Relaxed surfaces of Ga3TlO6 (Cm)

Miller indices refer to the conventional cell with roughly a = 12.7 Å, b = 3.2 Å, c = 5.9 Å, beta = 103.0°. A slab's termination, or an adsorbate's site, needn't be the most stable one. Unless it was free, the lattice is the bulk crystal's, which may come from another functional.

A (100) slab (9 Ga, 18 O and 3 Tl atoms), relaxed in r2SCAN with the first 12 atoms held:
30
Lattice="3.162 0 0 0 6.0223 0 0 0 31.0406" pbc="T T F"
O 0 6.011 11.464
O 1.581 4.717 13.388
O 1.581 1.773 13.503
Tl 0 0.278 13.745
Ga 1.581 3.263 14.563
O 0 3.346 15.539
O 0 0.257 15.939
Ga 1.581 0.295 16.903
O 1.581 2.026 17.543
Ga 0 3.19 17.518
O 1.581 4.599 17.652
O 0 3.305 19.577
O 0 0.215 7.274
O 0 3.2 7.288
Tl 1.581 1.707 7.512
Ga 0 4.723 8.343
O 1.581 4.732 9.331
O 1.581 1.68 9.742
Ga 0 1.709 10.682
Ga 1.581 4.595 11.295
O 0 3.435 11.371
O 0 0.325 19.688
Tl 1.581 4.868 19.94
Ga 0 1.833 20.686
O 1.581 1.917 21.667
O 1.581 4.885 22.188
Ga 0 4.895 23.166
Ga 1.581 1.893 23.576
O 0 0.636 23.841
O 0 3.14 23.865

A (010) slab (21 Ga, 42 O and 7 Tl atoms), relaxed in r2SCAN:
70
Lattice="6.0223 0 0 -2.8245 12.3768 0 0 0 23.886" pbc="T T F"
O 4.085 2.999 6.232
Tl 3.45 4.805 6.813
O -0.154 9.654 6.915
O 2.718 10.443 6.97
O 2.776 6.674 7.059
O 0.798 1.876 7.428
O -0.369 6.157 7.366
Ga 5.071 2.272 7.582
Ga -0.126 7.921 7.578
Ga -1.719 10.234 7.688
Tl 1.262 10.861 8.379
O 4.293 0.785 8.536
O 1.835 4.331 8.591
Ga 2.915 7.388 8.726
O -1.608 8.509 8.733
O -1.049 11.786 8.741
O 4.863 3.792 8.801
Ga 0.189 5.093 8.758
O 1.2 8.108 8.913
Ga 1.511 1.349 8.957
O 2.894 10.518 10.144
Ga 4.492 1.174 10.338
Tl 3.106 4.225 10.251
O 3.14 6.471 10.327
O 0.25 1.624 10.394
O 2.727 1.883 10.37
O 0.052 6.053 10.406
O 0.114 10.021 10.362
Ga -1.421 11.055 10.441
Ga 0.12 8.032 10.498
O 4.347 0.285 11.943
Ga 1.384 1.788 11.943
O 1.461 3.825 11.943
O 4.465 3.993 11.943
Ga 0.017 4.994 11.943
Ga 3.187 7.326 11.943
O 1.475 8.132 11.943
O -1.18 8.167 11.943
Tl 1.7 10.473 11.943
O -1.281 12.1 11.943
Ga 0.12 8.032 13.388
Ga -1.421 11.055 13.445
Ga 4.492 1.174 13.548
O 0.25 1.624 13.492
O 2.727 1.883 13.516
O 0.052 6.053 13.48
O 0.114 10.021 13.524
Tl 3.106 4.225 13.635
O 3.14 6.471 13.559
O 2.894 10.518 13.742
Ga 1.511 1.349 14.929
O 1.2 8.108 14.973
O 4.863 3.792 15.085
Ga 0.189 5.093 15.128
O -1.049 11.786 15.145
Ga 2.915 7.388 15.16
O -1.608 8.509 15.153
O 1.835 4.331 15.295
O 4.293 0.785 15.35
Tl 1.262 10.861 15.507
Ga -1.719 10.234 16.198
Ga 5.071 2.272 16.304
Ga -0.126 7.921 16.308
O 0.798 1.876 16.458
O -0.369 6.157 16.52
O 2.776 6.674 16.827
O 2.718 10.443 16.916
O -0.154 9.654 16.971
Tl 3.45 4.805 17.073
O 4.085 2.999 17.654

A (20-1) slab (9 Ga, 18 O and 3 Tl atoms), relaxed in r2SCAN with the first 10 atoms held:
30
Lattice="3.162 0 0 1.581 7.7168 0 0 0 27.8373" pbc="T T F"
Ga 1.581 0.395 12.03
O 3.162 1.19 12.575
O 1.581 4.169 12.846
O 3.162 6.563 13.035
Tl 3.162 2.936 13.902
Ga 1.581 5.888 13.984
O 3.162 4.939 15.033
O 1.581 2.238 15.246
O 1.581 7.382 15.291
Ga 1.581 0.498 15.808
O 3.162 4.789 7.231
Ga 1.581 4.132 7.892
O 3.162 0.194 7.958
O 1.581 2.43 8.41
Tl 3.162 6.665 8.61
Ga 3.162 1.626 9.24
O 1.581 5.231 9.571
O 1.581 0.626 10.223
O 3.162 3.095 10.589
Ga 1.581 3.974 10.978
Ga 3.162 4.683 16.895
O 1.581 5.483 17.391
O 1.581 0.579 17.638
O 3.162 3.279 18.127
Ga 1.581 2.047 18.932
Tl 1.581 7.077 18.966
O 3.162 1.307 19.763
Ga 3.162 4.203 19.929
O 3.162 5.99 19.991
O 1.581 3.441 20.365

A (40-1) slab (12 Ga, 24 O and 4 Tl atoms), relaxed in r2SCAN with the first 12 atoms held:
40
Lattice="3.162 0 0 1.581 12.3021 0 0 0 27.1702" pbc="T T F"
O 3.162 10.748 11.747
O 1.581 5.694 12.462
O 3.162 0.592 12.942
Tl 3.162 4.145 12.95
Ga 3.162 9.64 13.259
O 3.162 7.821 13.576
Ga 1.581 1.154 13.745
O 1.581 2.976 13.911
O 1.581 10.158 14.072
Ga 1.581 6.828 14.183
O 3.162 5.543 14.776
O 1.581 0.489 15.491
O 3.162 8.348 7.587
O 1.581 5.688 7.669
Ga 1.581 7.493 7.926
Ga 3.162 4.645 8.406
O 1.581 3.465 8.676
O 1.581 11.068 9.44
Tl 3.162 9.691 9.6
O 1.581 7.972 9.895
O 3.162 5.657 10.023
Ga 1.581 2.483 10.257
O 1.581 0.718 10.589
Ga 1.581 6.319 10.734
O 3.162 3.09 11.022
Ga 1.581 12.01 11.185
O 1.581 7.608 15.945
Tl 1.581 11.188 16.108
Ga 3.162 4.535 16.34
Ga 3.162 8.139 16.778
O 3.162 9.931 16.862
O 3.162 2.797 17.006
O 1.581 5.047 17.138
Ga 1.581 1.325 17.334
O 3.162 0.347 17.741
O 3.162 7.501 18.529
Ga 3.162 3.12 18.982
Tl 1.581 6.134 19.089
O 1.581 2.244 19.16
O 3.162 4.778 19.781
